Relaxed structures from a DFT study of these cases:
- Al on Ga's site with added F near the interface of amorphous Al2O3 on amorphous InGaZnO4
- Al on Ga's site near the interface of amorphous Al2O3 on amorphous InGaZnO4

They can include metastable forms and reference structures, such as a clean host or a free molecule. Learned potentials proposed many of the starting structures, and made any amorphous part.

A periodic cell (Al53FGa19In20O158Zn20, net moment 1 μB), relaxed in r2SCAN:
271
Lattice="11 0 0 0 11 0 0 0 25.6374" pbc="T T T"
O 7.592 9.477 0.247
Ga 8.29 3.724 0.292
O 0.292 9.902 0.254
In 2.578 3.915 0.505
Zn 6.897 0.238 0.626
Zn 3.635 0.488 0.693
O 5.74 7.158 0.681
Ga 5.697 5.264 1.095
O 8.995 5.294 1.055
In 3.598 7.486 1.071
O 1.405 7.689 1.142
In 9.423 9.075 1.096
O 5.889 3.212 1.188
In 10.972 6.114 1.172
O 3.843 5.363 1.337
O 3.118 2.174 1.619
O 9.037 2.611 1.58
Zn 10.935 2.843 1.634
O 3.379 9.724 1.554
O 0.431 0.941 1.743
Zn 1.51 9.625 1.826
O 5.637 0.296 2.154
O 0.913 4.389 2.179
O 9.68 7.489 2.536
Ga 5.785 2.06 2.563
O 8.839 10.483 2.619
O 6.401 5.503 2.894
Zn 8.46 5.763 2.892
Ga 10.422 0.267 3.11
O 4.372 7.663 3.088
Ga 2.872 1.951 3.399
In 4.421 9.855 3.4
Zn 8.797 2.78 3.481
O 0.456 9.676 3.484
O 1.076 6.611 3.696
O 7.106 1.938 3.869
O 4.603 2.647 3.898
Ga 10.808 7.922 3.947
Ga 1.273 4.744 3.971
Zn 4.976 4.667 4.013
O 3.005 0.276 4.084
O 9.293 4.487 4.164
Zn 2.91 7.03 4.207
In 6.14 7.324 4.236
O 6.214 9.403 4.344
O 10.012 1.464 4.403
O 1.648 2.856 4.378
In 7.659 10.911 4.454
O 3.158 5.09 4.575
O 8.01 6.883 4.997
Zn 1.702 10.135 4.956
O 3.016 8.74 5.088
Ga 5.713 2.277 5.488
O 6.168 4.106 5.565
Zn 0.041 2.583 5.667
O 0.715 4.675 5.828
O 10.769 8.045 5.756
In 8.351 4.96 5.902
O 8.947 10.127 5.885
O 5.133 6.657 6.006
O 6.631 0.846 6.121
In 2.682 3.83 6.271
O 4.092 2.188 6.547
Zn 0.331 6.349 6.628
In 8.748 8.17 6.638
O 0.991 10.602 6.707
In 3.979 8.148 6.834
Zn 2.698 0.711 7.081
O 1.447 2.362 7.18
O 9.702 2.352 7.167
Zn 5.703 5.157 7.203
O 9.474 6.197 7.301
O 4.166 10.243 7.302
In 9.92 0.208 7.387
O 1.829 7.37 7.486
Ga 0.899 8.966 7.593
O 6.948 8.668 7.659
O 7.522 4.402 7.753
In 6.334 10.741 7.853
O 3.902 4.369 7.965
O 10.187 8.903 8.321
Ga 4.269 2.461 8.477
In 8.03 2.496 8.546
O 8.245 0.286 8.658
O 5.979 1.836 8.716
In 0.241 2.916 8.824
O 4.107 8.028 8.918
Zn 8.716 5.505 8.983
O 5.807 5.819 9.047
O 3.194 0.986 9.073
O 1.885 9.533 9.213
Ga 3.757 9.964 9.175
O 10.732 0.911 9.397
Zn 2.211 7.456 9.516
In 6.279 7.896 9.456
O 9.524 3.851 9.61
Ga 4.239 5.134 9.718
O 5.519 10.071 9.773
Zn 1.419 0.238 10.011
O 1.701 3.861 9.974
Ga 10.086 8.014 9.993
O 8.439 7.114 10.065
O 4.411 3.326 10.3
O 0.486 6.855 10.299
In 8.992 0.173 10.739
O 7.84 2.038 10.673
Zn 5.93 2.028 10.762
O 3.209 6.242 10.782
Ga 2.786 2.859 11.171
O 10.234 9.451 11.166
O 5.899 7.026 11.323
O 1.956 1.284 11.52
In 1.239 5.315 11.6
In 9.12 3.211 11.723
O 3.547 9.291 11.659
O 7.439 10.241 11.721
Zn 5.357 10.424 11.717
Ga 4.243 7.502 11.924
Zn 7.739 6.624 11.992
O 5.116 1.262 12.293
O 10.943 3.751 12.283
O 10.027 1.068 12.539
O 2.783 4.054 12.531
O 8.022 4.816 12.458
Ga 10.104 8.985 12.948
Ga 0.839 1.22 12.962
O 8.464 8.055 13.09
F 5.758 8.787 13.087
Ga 2.5 9.178 13.268
Al 7.366 9.476 13.289
O 0.747 8.3 13.382
O 3.34 7.372 13.472
O 0.707 5.633 13.638
Ga 6.075 1.756 13.792
O 7.883 2.312 13.755
O 1.56 10.758 13.834
O 5.833 3.682 13.921
Zn 4.032 4.27 13.877
Al 0.06 4.056 14.093
Al 7.644 4.152 14.07
O 0.842 2.447 14.299
O 6.713 10.789 14.262
O 9.467 10.003 14.41
Al 0.722 7.031 14.622
In 9.276 1.13 14.795
O 9.416 3.992 14.845
O 7.368 5.612 15.099
O 3.131 9.267 15.092
O 4.064 5.654 15.338
Al 3.728 7.541 15.331
O 10.189 7.3 15.449
O 5.583 7.576 15.53
O 5.431 1.544 15.584
Al 1.931 10.453 15.609
O 3.082 3.411 15.747
O 1.994 6.84 15.765
Al 6.33 0.063 15.943
Al 5.748 5.823 15.924
Al 9.776 9.033 15.906
O 0.697 4.293 16.001
Al 8.646 6.53 15.983
Al 1.345 2.524 16.052
Al 2.425 5.1 16.098
O 2.197 1.018 16.291
O 8.192 8.283 16.332
O 0.397 9.723 16.331
O 8.03 0.329 16.427
O 10.486 1.959 16.452
Al 4.607 2.831 16.49
Al 9.778 3.661 16.664
O 5.696 4.202 16.843
Al 6.505 8.246 16.93
O 5.533 9.815 16.86
O 8.059 2.94 17.244
O 8.984 5.258 17.206
O 3.881 7.7 17.378
O 6.72 6.389 17.48
Al 7.273 4.488 17.633
O 2.688 10.199 17.69
Al 7.957 1.31 17.884
O 2.486 5.235 17.865
Al 4.152 9.34 17.851
O 4.221 2.015 17.982
O 1.52 2.626 18.044
Al 2.595 1.078 18.145
Al 0.921 9.634 18.063
Al 2.669 6.913 18.365
O 10.335 3.587 18.501
O 6.48 0.646 18.628
O 1.32 8.002 18.565
O 10.179 9.173 18.644
Al 10.901 1.87 18.71
Al 1.153 4.34 18.692
O 6.766 8.559 18.722
O 0.853 0.26 18.838
O 9.335 0.966 18.902
O 0.14 5.801 18.982
Al 7.228 6.869 19.194
Al 9.46 5.097 19.259
Al 10.683 7.511 19.326
O 7.52 4.763 19.379
O 8.958 6.886 19.426
Al 5.088 1.576 19.487
O 4.548 9.389 19.639
Al 9.481 10.394 19.7
Al 6.377 10.024 19.775
O 3.299 0.914 19.908
O 3.431 6.776 19.966
O 1.911 4.26 20.369
O 5.951 6.426 20.36
O 0.483 1.963 20.481
O 5.983 2.847 20.459
O 7.979 10.24 20.517
Al 0.995 0.234 20.74
Al 4.839 7.8 20.735
Al 6.181 4.662 20.788
O 5.562 0.398 20.866
O 2.066 9.774 20.867
Al 3.751 10.501 20.943
O 9.801 4.71 20.976
Al 2.966 5.505 21.08
O 0.121 7.509 21.055
O 10.447 10.433 21.128
Al 1.347 3.023 21.516
O 6.2 8.812 21.465
O 4.394 4.614 21.652
Al 6.603 1.69 21.81
Al 0.07 5.79 21.848
Al 1.686 8.202 21.804
O 3.625 8.251 22.027
Al 7.604 9.631 22.131
O 8.276 2.348 22.24
O 1.833 6.303 22.179
O 7.206 4.879 22.31
Al 8.875 4.194 22.401
O 2.734 2.47 22.527
O 1.032 0.498 22.561
O 0.488 4.004 22.667
O 3.88 10.93 22.75
Al 4.169 3.41 22.931
Al 10.627 10.263 22.898
O 6.997 0.115 23
O 9.067 9.082 22.992
O 5.639 2.451 23.117
O 9.8 5.948 23.118
Al 2.506 0.866 23.336
O 0.782 8.881 23.3
O 5.037 6.434 23.641
Al 4.159 7.903 23.648
Al 6.594 5.762 23.726
Al 5.363 10.808 23.714
Al 9.288 7.473 23.779
Al 8.712 1.709 23.857
O 10.011 0.527 24.199
O 9.329 3.529 24.195
O 7.593 7.167 24.211
Al 0.111 3.929 24.348
O 5.374 9.117 24.274
O 4.082 3.498 24.7
O 2.832 8.022 24.767
O 2.188 0.523 24.994
Al 5.728 2.651 25.007
Al 1.052 8.383 25.028
O 6.701 4.593 25.096
O 5.197 0.828 25.156
O 7.505 1.942 25.155
O 1.016 5.137 25.232
O 10.275 7.665 25.248
Al 6.575 8.214 25.226
O 0.596 2.563 25.351
Al 0.478 0.729 25.513

A periodic cell (Al53FGa19In20O158Zn20, charge -1), relaxed in r2SCAN:
271
Lattice="11 0 0 0 11 0 0 0 25.6374" pbc="T T T"
O 7.586 9.475 0.238
Ga 8.274 3.735 0.286
O 0.284 9.904 0.253
In 2.569 3.924 0.499
Zn 6.876 0.231 0.62
O 5.712 7.162 0.637
Zn 3.624 0.494 0.701
O 8.977 5.315 1.021
Ga 5.691 5.277 1.072
In 3.584 7.497 1.086
O 1.394 7.694 1.129
In 9.42 9.08 1.093
O 5.886 3.215 1.169
In 10.961 6.118 1.158
O 3.838 5.369 1.32
O 3.37 9.725 1.55
O 3.1 2.186 1.607
O 9.042 2.626 1.553
Zn 10.942 2.856 1.641
O 0.42 0.951 1.731
Zn 1.506 9.628 1.833
O 5.598 0.307 2.122
O 0.91 4.417 2.173
Ga 5.782 2.062 2.547
O 9.708 7.491 2.518
O 8.845 10.48 2.615
O 6.409 5.541 2.846
Zn 8.448 5.8 2.868
Ga 10.431 0.265 3.106
O 4.38 7.689 3.086
Ga 2.873 1.967 3.396
In 4.397 9.879 3.414
Zn 8.804 2.804 3.459
O 0.472 9.691 3.491
O 1.137 6.652 3.698
O 7.12 1.939 3.828
O 4.608 2.653 3.875
Ga 10.828 7.925 3.942
Zn 4.999 4.689 3.965
Ga 1.301 4.785 3.967
O 2.955 0.284 4.058
O 9.32 4.517 4.11
In 6.144 7.38 4.246
O 1.648 2.894 4.349
Zn 2.965 7.062 4.294
O 6.209 9.467 4.344
O 10.016 1.483 4.372
O 3.193 5.107 4.55
In 7.689 10.937 4.472
O 8.022 6.939 4.949
Zn 1.695 10.127 5.013
O 3.084 8.798 5.122
Ga 5.762 2.341 5.464
O 6.193 4.164 5.482
Zn 0.085 2.579 5.633
O 10.808 8.086 5.736
O 0.779 4.725 5.837
In 8.338 5.001 5.83
O 8.972 10.148 5.896
O 5.107 6.742 5.993
O 6.706 0.929 6.13
In 2.737 3.874 6.263
O 4.157 2.243 6.529
Zn 0.391 6.415 6.623
In 8.808 8.2 6.682
O 1.049 10.604 6.781
In 4.038 8.251 6.904
O 9.786 2.309 7.137
O 1.509 2.381 7.133
Zn 2.715 0.767 7.193
Zn 5.721 5.263 7.185
O 9.508 6.222 7.19
In 9.975 0.166 7.424
O 4.204 10.349 7.37
O 1.901 7.43 7.517
O 6.939 8.71 7.622
O 7.557 4.388 7.663
Ga 0.947 9 7.748
In 6.377 10.779 7.834
O 3.942 4.418 7.968
Ga 4.381 2.543 8.435
In 8.106 2.525 8.447
O 10.224 8.925 8.392
O 8.275 0.301 8.668
O 6.084 1.9 8.686
In 0.306 2.919 8.767
Zn 8.657 5.595 8.83
O 4.184 8.15 8.998
O 5.899 5.886 9.089
O 3.305 1.153 9.155
O 2.012 9.594 9.284
Ga 3.845 10.133 9.273
O 10.73 1.008 9.411
O 9.591 3.972 9.464
Zn 2.324 7.477 9.546
In 6.358 7.928 9.47
Ga 4.373 5.15 9.717
O 5.627 10.237 9.825
O 1.745 3.834 9.942
O 8.443 7.147 9.922
O 4.522 3.36 10.3
O 0.626 6.852 10.319
Zn 1.134 10.982 10.272
Ga 10.121 7.98 10.352
In 9.033 0.214 10.698
Zn 6.017 1.98 10.681
O 7.976 2.084 10.685
O 3.355 6.24 10.825
Ga 2.864 2.73 11.014
O 10.653 9.783 10.971
O 1.931 1.233 11.499
In 9.07 3.621 11.463
O 6.077 7.562 11.507
In 1.307 5.228 11.551
O 3.79 9.37 11.815
Zn 5.607 10.357 11.825
Ga 4.326 7.511 11.913
O 7.678 10.137 11.875
Zn 7.894 6.825 12.012
O 5.221 1.244 12.224
O 9.557 7.87 12.194
O 10.882 3.653 12.271
O 2.79 3.899 12.458
O 7.951 4.944 12.503
Ga 10.456 9.404 12.829
O 10.283 0.538 12.899
Ga 1.038 1.213 13.069
Ga 2.728 9.23 13.38
O 3.49 7.388 13.504
O 0.938 8.484 13.477
Al 7.684 9.518 13.51
O 0.755 5.598 13.572
Ga 6.004 1.845 13.751
O 7.843 2.245 13.787
Zn 3.979 4.292 13.823
F 7.441 7.861 13.77
O 5.805 3.714 13.899
O 1.878 10.841 13.943
Al 0.037 4.048 14.061
Al 7.638 4.118 14.065
O 6.388 10.464 14.165
O 0.857 2.479 14.326
O 9.262 9.77 14.391
Al 0.731 7.049 14.5
In 9.324 1.142 14.802
O 9.408 3.961 14.828
O 7.35 5.495 15.188
O 3.236 9.225 15.225
O 4.043 5.595 15.35
O 10.177 7.206 15.349
Al 3.736 7.476 15.378
O 5.344 1.49 15.502
O 5.569 7.507 15.598
O 1.968 6.811 15.698
Al 2.015 10.408 15.713
O 3.038 3.389 15.768
Al 6.197 10.968 15.823
Al 9.784 8.894 15.877
O 0.65 4.282 16.024
Al 5.723 5.755 15.962
Al 8.656 6.45 15.97
Al 1.339 2.523 16.082
Al 2.378 5.087 16.099
O 7.903 0.327 16.278
O 2.166 1.009 16.347
O 0.362 9.687 16.3
O 8.238 8.175 16.434
O 10.478 1.932 16.458
Al 4.561 2.78 16.48
Al 9.776 3.645 16.667
O 5.662 4.125 16.866
O 5.529 9.767 16.894
Al 6.517 8.187 16.959
O 8.049 2.9 17.214
O 8.981 5.223 17.229
O 3.838 7.634 17.407
O 6.675 6.316 17.528
Al 7.255 4.441 17.632
O 2.646 10.146 17.669
Al 7.904 1.248 17.797
Al 4.121 9.282 17.839
O 2.445 5.213 17.866
O 4.204 1.949 17.973
O 1.494 2.61 18.067
Al 0.865 9.594 18.061
Al 2.56 1.056 18.172
Al 2.63 6.874 18.403
O 10.303 3.548 18.51
O 6.469 0.607 18.625
O 1.282 7.967 18.563
Al 10.862 1.835 18.699
Al 1.12 4.317 18.706
O 6.751 8.509 18.744
O 10.153 9.135 18.661
O 0.827 0.229 18.828
O 9.298 0.898 18.814
O 0.112 5.769 18.99
Al 7.206 6.817 19.213
Al 9.436 5.061 19.269
O 7.506 4.702 19.387
Al 10.651 7.473 19.352
Al 5.076 1.527 19.481
O 8.93 6.844 19.456
O 4.517 9.348 19.628
Al 9.445 10.367 19.693
Al 6.35 9.986 19.769
O 3.266 0.872 19.912
O 3.401 6.743 19.992
O 1.888 4.233 20.378
O 5.923 6.38 20.369
O 0.446 1.934 20.472
O 5.958 2.803 20.456
O 7.949 10.223 20.516
Al 0.968 0.208 20.734
Al 4.82 7.763 20.741
Al 6.159 4.617 20.787
O 5.532 0.355 20.857
O 2.025 9.742 20.855
Al 3.718 10.448 20.946
O 9.79 4.679 20.984
Al 2.941 5.471 21.106
O 0.096 7.486 21.07
O 10.41 10.433 21.121
Al 1.314 2.991 21.515
O 6.183 8.776 21.455
O 4.375 4.574 21.646
Al 6.586 1.653 21.806
Al 1.655 8.173 21.807
Al 0.057 5.774 21.852
O 3.606 8.264 22.019
Al 7.578 9.607 22.127
O 8.258 2.323 22.237
O 1.823 6.281 22.203
O 7.187 4.853 22.303
Al 8.856 4.173 22.401
O 1.012 0.482 22.549
O 2.711 2.445 22.519
O 0.474 3.982 22.668
O 3.853 10.911 22.744
Al 4.15 3.376 22.924
Al 10.602 10.252 22.893
O 6.968 0.092 22.985
O 9.048 9.072 22.986
O 5.62 2.42 23.107
O 9.784 5.929 23.122
Al 2.483 0.847 23.332
O 0.765 8.877 23.299
O 5.019 6.432 23.584
Al 4.143 7.901 23.641
Al 6.574 5.761 23.703
Al 5.337 10.805 23.707
Al 9.277 7.462 23.773
Al 8.704 1.706 23.86
O 9.998 0.519 24.194
O 9.313 3.517 24.186
O 7.575 7.165 24.188
Al 0.094 3.926 24.347
O 5.364 9.114 24.256
O 4.069 3.49 24.688
O 2.824 8.024 24.763
O 2.174 0.518 24.991
Al 5.715 2.643 24.999
Al 1.044 8.387 25.027
O 5.175 0.823 25.143
O 7.487 1.931 25.145
O 6.686 4.595 25.074
O 1.004 5.136 25.219
O 10.262 7.669 25.236
Al 6.568 8.219 25.209
O 0.583 2.562 25.343
Al 0.467 0.731 25.515

A periodic cell (Al53FGa19In20O158Zn20, net moment 1 μB), relaxed in r2SCAN:
271
Lattice="11 0 0 0 11 0 0 0 25.6374" pbc="T T T"
Ga 8.279 3.735 0.288
O 7.59 9.468 0.257
O 0.281 9.904 0.27
In 2.581 3.935 0.498
Zn 6.872 0.226 0.607
O 5.713 7.165 0.646
Zn 3.609 0.499 0.692
O 8.982 5.322 1.022
Ga 5.702 5.284 1.084
In 10.964 6.122 1.146
In 3.591 7.503 1.1
O 1.398 7.694 1.139
In 9.423 9.073 1.117
O 5.896 3.225 1.176
O 3.848 5.374 1.336
O 3.111 2.191 1.607
O 9.056 2.644 1.57
Zn 10.961 2.868 1.64
O 3.378 9.736 1.565
O 0.433 0.96 1.744
Zn 1.511 9.625 1.841
O 5.64 0.309 2.145
O 0.919 4.441 2.181
Ga 5.819 2.07 2.553
O 9.723 7.489 2.562
O 8.878 10.482 2.641
O 6.435 5.56 2.868
Zn 8.473 5.782 2.871
Ga 10.459 0.279 3.128
O 4.401 7.708 3.111
Ga 2.908 1.977 3.397
In 4.434 9.892 3.414
Zn 8.835 2.815 3.479
O 0.497 9.7 3.518
O 1.175 6.686 3.741
O 7.152 1.954 3.835
O 4.642 2.666 3.882
Zn 5.044 4.688 3.987
Ga 1.356 4.819 3.958
Ga 10.852 7.94 3.979
O 3 0.301 4.082
O 9.329 4.53 4.149
O 1.697 2.928 4.348
Zn 2.999 7.094 4.333
In 6.165 7.379 4.284
O 10.057 1.493 4.411
O 6.23 9.461 4.368
In 7.7 10.933 4.453
O 3.242 5.138 4.567
O 8.036 6.963 5.046
Zn 1.734 10.143 5.015
O 3.11 8.813 5.19
Ga 5.787 2.342 5.475
O 6.225 4.165 5.527
Zn 0.108 2.672 5.616
O 0.812 4.749 5.833
O 10.857 8.109 5.792
In 8.378 5.018 5.884
O 8.991 10.149 5.9
O 6.725 0.913 6.106
O 5.152 6.777 6.067
In 2.773 3.886 6.255
O 4.168 2.248 6.536
Zn 0.441 6.423 6.652
In 8.847 8.212 6.718
O 1.06 10.628 6.783
In 4.059 8.27 6.97
O 1.517 2.412 7.131
O 9.783 2.422 7.135
Zn 2.742 0.79 7.172
Zn 5.761 5.286 7.228
In 10.004 0.284 7.318
O 9.569 6.238 7.263
O 4.284 10.37 7.406
O 1.933 7.445 7.594
O 7.588 4.461 7.731
O 7.023 8.743 7.739
Ga 0.956 9.023 7.744
In 6.426 10.793 7.827
O 3.97 4.44 7.97
Ga 4.387 2.564 8.447
In 8.101 2.576 8.485
O 10.26 8.919 8.48
O 8.337 0.343 8.617
O 6.094 1.905 8.618
In 0.31 2.971 8.753
Zn 8.752 5.611 8.914
O 3.286 1.162 9.136
O 4.281 8.246 9.081
O 5.914 5.902 9.17
O 2.067 9.607 9.261
Ga 3.901 10.196 9.301
O 10.806 1.022 9.356
In 6.407 7.919 9.527
O 9.59 3.947 9.566
Zn 2.326 7.547 9.608
Ga 4.377 5.132 9.729
O 1.728 3.876 9.961
O 5.624 10.469 10.001
O 8.525 7.15 10.061
Zn 1.262 0.059 10.211
O 4.519 3.342 10.294
Ga 10.171 8.134 10.329
O 0.602 6.937 10.447
In 9.172 0.236 10.623
Zn 5.997 1.526 10.559
O 7.941 1.992 10.672
O 3.35 6.259 10.796
Ga 2.886 2.792 11.035
O 10.834 9.848 11.047
O 1.998 1.27 11.527
In 9.048 3.452 11.554
In 1.247 5.232 11.559
O 6.088 7.668 11.581
O 7.846 10.022 11.736
O 3.697 9.323 11.842
Ga 4.317 7.483 11.903
Zn 7.856 6.775 11.993
Zn 5.493 10.263 12.114
O 5.154 1.212 12.236
O 10.911 3.464 12.3
O 9.268 8.368 12.257
O 2.761 3.978 12.467
O 8.082 4.96 12.522
O 10.125 0.725 12.795
Ga 0.891 1.39 12.942
Ga 10.701 9.74 12.965
Ga 2.571 9.068 13.313
O 0.839 8.287 13.368
Al 7.914 9.316 13.387
O 0.542 5.568 13.527
O 3.479 7.282 13.489
Ga 5.908 2.037 13.639
O 7.76 2.306 13.688
O 5.774 3.87 13.832
Zn 3.94 4.457 13.802
F 7.534 7.702 13.845
O 1.377 10.683 13.794
O 6.479 10.227 13.979
Al 0.017 3.987 14.096
Al 7.643 4.157 14.058
O 0.908 2.467 14.348
O 9.354 9.849 14.428
Al 0.631 6.97 14.524
In 9.224 1.222 14.791
O 9.383 3.826 14.834
O 3.117 9.24 15.096
O 7.359 5.481 15.203
O 5.317 1.454 15.341
O 4.019 5.594 15.404
O 10.118 7.2 15.4
Al 3.698 7.471 15.372
O 1.93 6.764 15.648
O 5.54 7.493 15.566
Al 1.872 10.388 15.614
Al 6.17 10.895 15.596
O 3.031 3.37 15.778
Al 9.761 8.906 15.913
O 0.632 4.266 16.006
Al 5.717 5.738 15.954
Al 8.59 6.474 16.047
Al 1.346 2.496 16.089
Al 2.366 5.056 16.118
O 7.812 0.34 16.181
O 2.162 0.958 16.258
O 0.352 9.641 16.314
O 10.472 1.898 16.448
Al 4.562 2.724 16.426
O 8.197 8.222 16.437
Al 9.761 3.603 16.686
O 5.666 4.077 16.821
O 5.487 9.784 16.78
Al 6.474 8.212 16.917
O 8.037 2.85 17.21
O 8.967 5.181 17.226
O 3.794 7.664 17.357
O 6.684 6.304 17.488
Al 7.244 4.391 17.623
O 2.639 10.134 17.658
Al 7.856 1.184 17.758
Al 4.128 9.305 17.827
O 4.221 1.871 17.907
O 2.425 5.207 17.872
O 1.496 2.573 18.029
Al 2.562 1.007 18.13
Al 0.879 9.567 18.067
Al 2.634 6.869 18.4
O 10.3 3.515 18.506
O 6.455 0.553 18.63
O 1.275 7.939 18.566
O 10.148 9.108 18.639
Al 10.845 1.794 18.673
Al 1.107 4.289 18.712
O 6.689 8.503 18.702
O 0.818 0.207 18.811
O 9.276 0.842 18.754
O 0.089 5.741 18.986
Al 7.181 6.816 19.185
Al 9.414 5.042 19.264
Al 10.639 7.449 19.344
O 7.487 4.68 19.37
O 8.906 6.834 19.417
Al 5.066 1.5 19.462
O 4.501 9.341 19.618
Al 9.435 10.336 19.676
Al 6.335 9.97 19.776
O 3.267 0.864 19.882
O 3.406 6.726 19.979
O 5.915 6.369 20.349
O 0.437 1.921 20.445
O 5.941 2.786 20.439
O 1.885 4.207 20.368
O 7.943 10.182 20.503
Al 0.955 0.197 20.722
Al 4.809 7.75 20.74
Al 6.147 4.604 20.78
O 2.017 9.736 20.846
O 5.519 0.341 20.859
Al 3.709 10.447 20.939
O 9.766 4.677 20.981
Al 2.932 5.455 21.096
O 0.076 7.479 21.063
O 10.398 10.421 21.107
O 6.173 8.762 21.442
Al 1.3 2.969 21.509
O 4.368 4.565 21.642
Al 6.575 1.644 21.8
Al 0.041 5.766 21.848
Al 1.641 8.165 21.803
O 3.593 8.249 22.016
Al 7.57 9.592 22.125
O 8.247 2.317 22.237
O 1.809 6.27 22.183
O 7.175 4.846 22.298
Al 8.842 4.164 22.402
O 0.999 0.483 22.534
O 2.702 2.438 22.517
O 0.458 3.967 22.656
O 3.841 10.902 22.742
Al 4.143 3.368 22.922
Al 10.591 10.248 22.885
O 6.96 0.082 22.978
O 9.043 9.066 22.985
O 5.613 2.41 23.106
O 9.781 5.924 23.128
Al 2.469 0.839 23.326
O 0.759 8.875 23.298
O 5.015 6.432 23.586
Al 4.139 7.901 23.642
Al 6.57 5.758 23.702
Al 5.329 10.805 23.705
Al 9.276 7.459 23.779
Al 8.701 1.701 23.86
O 9.994 0.513 24.193
O 9.308 3.512 24.187
O 7.572 7.163 24.19
Al 0.093 3.919 24.34
O 5.367 9.113 24.255
O 4.071 3.49 24.687
O 2.825 8.031 24.772
O 2.161 0.51 24.986
Al 5.717 2.646 25.001
Al 1.046 8.395 25.03
O 5.173 0.821 25.15
O 6.689 4.595 25.075
O 7.488 1.928 25.152
O 1.008 5.128 25.214
O 10.262 7.671 25.245
Al 6.57 8.218 25.212
O 0.576 2.558 25.346
Al 0.458 0.729 25.521
